Relaxed crystal structures

Li2Si2O5 (Ccc2), relaxed in PBE:
{"group": "Ccc2", "cell": {"a": 5.876, "b": 14.768, "c": 4.843}, "sites": [["Li", "8d", 0.1522, 0.0576, 0], ["Si", "8d", 0.1556, 0.3521, 0.5052], ["O", "4c", 0.25, 0.25, 0.5616], ["O", "8d", 0.0926, 0.3629, 0.1712], ["O", "8d", 0.1685, 0.0715, 0.5981]]}

Na2ZnSiO4 (Pc), relaxed in PBE:
{"group": "Pn", "cell": {"a": 7.033, "b": 5.544, "c": 5.332, "beta": 90.26}, "sites": [["Na", "2a", 0.75, 0.3189, 0], ["Na", "2a", 0.4945, 0.8287, -0.0038], ["Zn", "2a", 0.2439, 0.3118, 0.0084], ["Si", "2a", -0.0034, 0.8115, 0.0117], ["O", "2a", 0.1889, 0.6571, 0.9306], ["O", "2a", 0.0242, 0.0989, 0.9332], ["O", "2a", 0.9695, 0.7889, 0.3186], ["O", "2a", 0.8023, 0.7088, 0.873]]}

Rb2ZnSiO4 (Pc), relaxed in PBE:
{"group": "Pn", "cell": {"a": 8.123, "b": 5.707, "c": 5.604, "beta": 89.79}, "sites": [["Rb", "2a", 0.75, 0.2468, 0], ["Rb", "2a", 0.4941, 0.7402, -0.003], ["Zn", "2a", 0.2463, 0.2598, -0.0006], ["Si", "2a", -0.0069, 0.7658, -0.0024], ["O", "2a", 0.1304, 0.5608, 0.9398], ["O", "2a", 0.0761, 0.0231, 0.9334], ["O", "2a", 0.9385, 0.759, 0.2827], ["O", "2a", 0.8255, 0.7328, 0.833]]}

RbGaSiO4 (P63), relaxed in PBE:
{"group": "P6_3", "cell": {"a": 5.355, "c": 9.063}, "sites": [["Rb", "2a", 0, 0, 0.25], ["Ga", "2b", "1/3", "2/3", 0.0564], ["Si", "2b", "1/3", "2/3", 0.4407], ["O", "6c", 0.6272, 0.0249, 0.9991], ["O", "2b", "1/3", "2/3", 0.2605]]}
